Relaxed structures: P-3m1 SrMg2N2(0001) on R-3m RbHoSe2(11-20)

10 cells of SrMg2N2(0001) on 2 of RbHoSe2(11-20), with [11-20] along [1-100]; the film is strained by +2.8% and −1.1% in the plane and −0.3% along its normal. The learned potential PET-MAD placed the film on the substrate, for up to three pairs of terminations. DFT then relaxed up to 6 Å on each side of the interface, with the rest of the substrate held and the rest of the film rigid, and the same atoms of each slab alone.

The interface (18 Ho, 60 Mg, 60 N, 18 Rb, 36 Se and 30 Sr atoms), relaxed in r2SCAN+rVV10:
222
Lattice="7.2334 0 0 -2.4111 15.7972 0 0 0 50.4" pbc="T T F"
Rb 0.003 0.002 6.755
Rb 2.414 7.9 6.755
Se 2.585 2.485 7.008
Se -0.166 5.41 7.006
Se 4.997 10.384 7.008
Se 2.245 13.309 7.006
Ho 4.825 3.951 7.504
Ho 0.003 11.85 7.504
Ho 1.207 3.949 9.039
Ho 3.619 11.848 9.039
Rb -1.202 7.897 9.073
Rb 1.209 15.795 9.073
Se 6.092 2.296 9.258
Se 3.555 5.603 9.256
Se 1.27 10.195 9.258
Se -1.267 13.502 9.256
Se 2.418 2.407 11.286
Se -0.004 5.49 11.286
Se 4.829 10.306 11.286
Se 2.407 13.388 11.286
Ho 4.823 3.95 11.372
Rb 2.415 7.897 11.352
Ho 0 11.849 11.372
Rb -2.408 15.795 11.352
Rb 3.617 0 13.414
Se 6.028 2.397 13.414
Ho 1.206 3.949 13.414
Se 3.617 5.501 13.414
Rb -1.206 7.899 13.414
Se 1.206 10.296 13.414
Ho 3.617 11.848 13.414
Se -1.206 13.4 13.414
Rb 0 0 15.502
Se 2.411 2.397 15.502
Ho 4.822 3.949 15.502
Se 0 5.501 15.502
Rb 2.411 7.899 15.502
Se 4.822 10.296 15.502
Ho 0 11.848 15.502
Se 2.411 13.4 15.502
Rb 3.617 0 17.59
Se 6.028 2.397 17.59
Ho 1.206 3.949 17.59
Se 3.617 5.501 17.59
Rb -1.206 7.899 17.59
Se 1.206 10.296 17.59
Ho 3.617 11.848 17.59
Se -1.206 13.4 17.59
Rb 2.406 7.896 19.597
Se 2.399 2.4 19.695
Ho 4.813 3.932 19.677
Se -0.021 5.492 19.664
Se 4.832 10.308 19.668
Ho 0.006 11.861 19.678
Se 2.419 13.393 19.697
Rb -2.408 15.793 19.717
Se 3.541 5.557 21.709
Rb 5.997 7.926 21.72
Se 1.274 10.235 21.711
Ho 1.146 3.959 21.802
Ho 3.672 11.846 21.823
Se -1.158 13.334 21.846
Se 5.984 2.447 21.85
Rb 1.228 15.787 21.851
Rb 2.439 7.91 23.61
Rb 0.091 0.016 23.685
Se -0.035 5.63 23.782
Se 2.4 2.416 23.859
Ho 4.664 4.178 23.854
Se 4.847 10.26 23.873
Ho 0.133 11.58 23.86
Se 2.403 13.381 23.9
N 4.24 4.575 25.988
N 0.292 10.974 25.986
Mg 2.142 5.558 26.108
Mg 4.078 2.159 26.157
Mg 0.707 2.462 26.216
Mg 6.112 5.754 26.167
Mg 0.297 8.778 26.195
Mg 5.371 11.947 26.205
Mg 4.061 8.937 26.275
Mg 2.162 12.06 26.255
Mg 0.12 15.012 26.425
Mg 3.547 14.955 26.354
N 6.027 1.343 26.729
N 2.208 7.751 26.751
N -1.731 14.002 26.832
N 5.848 7.786 27.018
N 2.425 1.314 27.124
N 0.575 4.525 27.107
N 3.852 10.906 27.186
N 1.888 14.01 27.229
Sr 5.994 3.453 28.539
Sr 0.604 0.316 28.607
Sr 0.454 6.656 28.647
Sr 4.032 6.692 28.552
Sr 4.258 0.335 28.732
Sr 2.309 3.442 28.713
Sr 2.145 9.78 28.668
Sr 5.682 9.811 28.748
Sr 0.138 12.985 28.713
Sr 3.77 12.972 28.749
N 0.594 2.445 30.413
N 4.219 2.448 30.442
N 2.305 5.605 30.427
N 5.899 5.601 30.398
N 0.363 8.767 30.446
N 3.971 8.755 30.399
N -1.565 11.907 30.47
N 2.03 11.904 30.453
N 0.106 15.057 30.451
N 3.739 15.086 30.481
Mg 2.419 1.366 30.992
Mg 6.054 1.392 31.004
Mg 0.489 4.546 30.969
Mg 4.135 4.547 30.979
Mg 2.196 7.686 30.998
Mg 5.812 7.676 30.98
Mg 0.27 10.854 31.025
Mg 3.868 10.866 31.011
Mg -1.673 14.033 31.024
Mg 1.946 14.02 31.008
Mg 0.612 2.442 32.648
Mg 4.229 2.442 32.648
Mg 2.3 5.601 32.648
Mg 5.916 5.601 32.648
Mg 0.371 8.761 32.648
Mg 3.987 8.761 32.648
Mg -1.558 11.92 32.648
Mg 2.059 11.92 32.648
Mg 0.13 15.08 32.648
Mg 3.746 15.08 32.648
N 2.442 1.383 33.209
N 6.059 1.383 33.209
N 0.513 4.542 33.209
N 4.13 4.542 33.209
N 2.201 7.702 33.209
N 5.818 7.702 33.209
N 0.272 10.861 33.209
N 3.889 10.861 33.209
N -1.657 14.021 33.209
N 1.96 14.021 33.209
Sr 0.681 0.332 34.984
Sr 4.298 0.332 34.984
Sr 2.369 3.491 34.984
Sr 5.986 3.491 34.984
Sr 0.44 6.651 34.984
Sr 4.057 6.651 34.984
Sr -1.489 9.81 34.984
Sr 2.128 9.81 34.984
Sr 0.199 12.97 34.984
Sr 3.816 12.97 34.984
N 0.608 2.44 36.759
N 4.224 2.44 36.759
N 2.295 5.599 36.759
N 5.912 5.599 36.759
N 0.366 8.759 36.759
N 3.983 8.759 36.759
N -1.562 11.918 36.759
N 2.054 11.918 36.759
N 0.125 15.078 36.759
N 3.742 15.078 36.759
Mg 2.438 1.381 37.32
Mg 6.054 1.381 37.32
Mg 0.509 4.541 37.32
Mg 4.126 4.541 37.32
Mg 2.197 7.7 37.32
Mg 5.813 7.7 37.32
Mg 0.268 10.859 37.32
Mg 3.884 10.859 37.32
Mg -1.661 14.019 37.32
Mg 1.956 14.019 37.32
Mg 0.612 2.442 38.963
Mg 4.229 2.442 38.963
Mg 2.3 5.601 38.963
Mg 5.916 5.601 38.963
Mg 0.371 8.761 38.963
Mg 3.987 8.761 38.963
Mg -1.558 11.92 38.963
Mg 2.059 11.92 38.963
Mg 0.13 15.08 38.963
Mg 3.746 15.08 38.963
N 2.447 1.383 39.516
N 6.064 1.383 39.516
N 0.518 4.543 39.516
N 4.135 4.543 39.516
N 2.206 7.702 39.516
N 5.823 7.702 39.516
N 0.277 10.862 39.516
N 3.894 10.862 39.516
N -1.652 14.021 39.516
N 1.965 14.021 39.516
Sr 0.711 0.34 41.297
Sr 4.327 0.34 41.297
Sr 2.398 3.499 41.297
Sr 6.015 3.499 41.297
Sr 0.469 6.659 41.297
Sr 4.086 6.659 41.297
Sr -1.459 9.818 41.297
Sr 2.157 9.818 41.297
Sr 0.228 12.977 41.297
Sr 3.845 12.977 41.297
N 0.641 2.446 43.062
N 4.258 2.446 43.062
N 2.329 5.605 43.062
N 5.946 5.605 43.062
N 0.4 8.764 43.062
N 4.017 8.764 43.062
N -1.529 11.924 43.062
N 2.088 11.924 43.062
N 0.159 15.083 43.062
N 3.776 15.083 43.062
Mg 2.486 1.391 43.641
Mg 6.103 1.391 43.641
Mg 0.557 4.55 43.641
Mg 4.174 4.55 43.641
Mg 2.245 7.71 43.641
Mg 5.862 7.71 43.641
Mg 0.316 10.869 43.641
Mg 3.933 10.869 43.641
Mg -1.613 14.028 43.641
Mg 2.004 14.028 43.641

The strained slab of P-3m1 SrMg2N2(0001) alone (60 Mg, 60 N and 30 Sr atoms), relaxed in r2SCAN+rVV10:
150
Lattice="7.2334 0 0 -2.4111 15.7972 0 0 0 30.72" pbc="T T F"
Mg 0.553 2.435 6.707
Mg 4.169 2.435 6.707
Mg 2.24 5.594 6.707
Mg 5.857 5.594 6.707
Mg 0.311 8.754 6.707
Mg 3.928 8.754 6.707
Mg -1.618 11.913 6.707
Mg 2 11.913 6.707
Mg 0.07 15.072 6.707
Mg 3.687 15.072 6.707
N 2.4 1.379 7.292
N 6.017 1.379 7.292
N 0.471 4.538 7.292
N 4.088 4.538 7.292
N 2.159 7.698 7.292
N 5.776 7.698 7.292
N 0.23 10.857 7.292
N 3.847 10.857 7.292
N -1.699 14.017 7.292
N 1.918 14.017 7.292
Sr 0.65 0.329 9.044
Sr 4.267 0.329 9.046
Sr 2.339 3.489 9.046
Sr 5.955 3.488 9.044
Sr 0.41 6.648 9.045
Sr 4.026 6.648 9.044
Sr 2.098 9.807 9.045
Sr 5.714 9.808 9.045
Sr 0.169 12.967 9.044
Sr 3.785 12.967 9.046
N 0.598 2.442 10.816
N 4.215 2.442 10.816
N 2.286 5.601 10.816
N 5.903 5.601 10.816
N 0.357 8.761 10.816
N 3.974 8.761 10.816
N -1.572 11.92 10.816
N 2.045 11.92 10.816
N 0.116 15.08 10.816
N 3.732 15.08 10.816
Mg 2.431 1.383 11.377
Mg 6.048 1.383 11.377
Mg 0.502 4.543 11.377
Mg 4.12 4.543 11.377
Mg 2.19 7.702 11.377
Mg 5.807 7.702 11.377
Mg 0.262 10.862 11.377
Mg 3.878 10.862 11.377
Mg -1.667 14.021 11.377
Mg 1.949 14.021 11.377
Mg 0.613 2.446 13.024
Mg 4.23 2.446 13.024
Mg 2.301 5.605 13.024
Mg 5.918 5.605 13.024
Mg 0.372 8.765 13.024
Mg 3.989 8.765 13.024
Mg -1.557 11.924 13.024
Mg 2.06 11.924 13.024
Mg 0.131 15.084 13.024
Mg 3.748 15.084 13.024
N 2.443 1.387 13.584
N 6.06 1.387 13.584
N 0.514 4.547 13.584
N 4.131 4.547 13.584
N 2.202 7.706 13.584
N 5.819 7.706 13.584
N 0.273 10.865 13.584
N 3.89 10.865 13.584
N -1.656 14.025 13.584
N 1.961 14.025 13.584
Sr 0.682 0.336 15.36
Sr 4.299 0.336 15.36
Sr 2.37 3.495 15.36
Sr 5.987 3.495 15.36
Sr 0.441 6.655 15.36
Sr 4.058 6.655 15.36
Sr -1.488 9.814 15.36
Sr 2.129 9.814 15.36
Sr 0.2 12.974 15.36
Sr 3.817 12.974 15.36
N 0.609 2.444 17.134
N 4.225 2.444 17.134
N 2.296 5.603 17.134
N 5.913 5.603 17.134
N 0.368 8.763 17.134
N 3.984 8.763 17.134
N -1.561 11.922 17.134
N 2.055 11.922 17.134
N 0.126 15.082 17.134
N 3.743 15.082 17.134
Mg 2.439 1.385 17.695
Mg 6.056 1.385 17.695
Mg 0.51 4.545 17.695
Mg 4.127 4.545 17.695
Mg 2.198 7.704 17.695
Mg 5.814 7.704 17.695
Mg 0.269 10.863 17.695
Mg 3.886 10.863 17.695
Mg -1.66 14.023 17.695
Mg 1.957 14.023 17.695
Mg 0.613 2.446 19.338
Mg 4.23 2.446 19.338
Mg 2.301 5.605 19.338
Mg 5.918 5.605 19.338
Mg 0.372 8.765 19.338
Mg 3.989 8.765 19.338
Mg -1.557 11.924 19.338
Mg 2.06 11.924 19.338
Mg 0.131 15.084 19.338
Mg 3.748 15.084 19.338
N 2.448 1.388 19.891
N 6.065 1.388 19.891
N 0.519 4.547 19.891
N 4.136 4.547 19.891
N 2.207 7.706 19.891
N 5.824 7.706 19.891
N 0.278 10.866 19.891
N 3.895 10.866 19.891
N -1.651 14.025 19.891
N 1.966 14.025 19.891
Sr 0.712 0.344 21.673
Sr 4.328 0.344 21.673
Sr 2.4 3.503 21.673
Sr 6.016 3.503 21.673
Sr 0.471 6.663 21.673
Sr 4.087 6.663 21.673
Sr -1.458 9.822 21.673
Sr 2.158 9.822 21.673
Sr 0.23 12.982 21.673
Sr 3.846 12.982 21.673
N 0.642 2.45 23.438
N 4.259 2.45 23.438
N 2.33 5.609 23.438
N 5.947 5.609 23.438
N 0.401 8.768 23.438
N 4.018 8.768 23.438
N -1.528 11.928 23.438
N 2.089 11.928 23.438
N 0.16 15.087 23.438
N 3.777 15.087 23.438
Mg 2.487 1.395 24.017
Mg 6.104 1.395 24.017
Mg 0.558 4.554 24.017
Mg 4.175 4.554 24.017
Mg 2.246 7.714 24.017
Mg 5.863 7.714 24.017
Mg 0.317 10.873 24.017
Mg 3.934 10.873 24.017
Mg -1.612 14.033 24.017
Mg 2.005 14.033 24.017
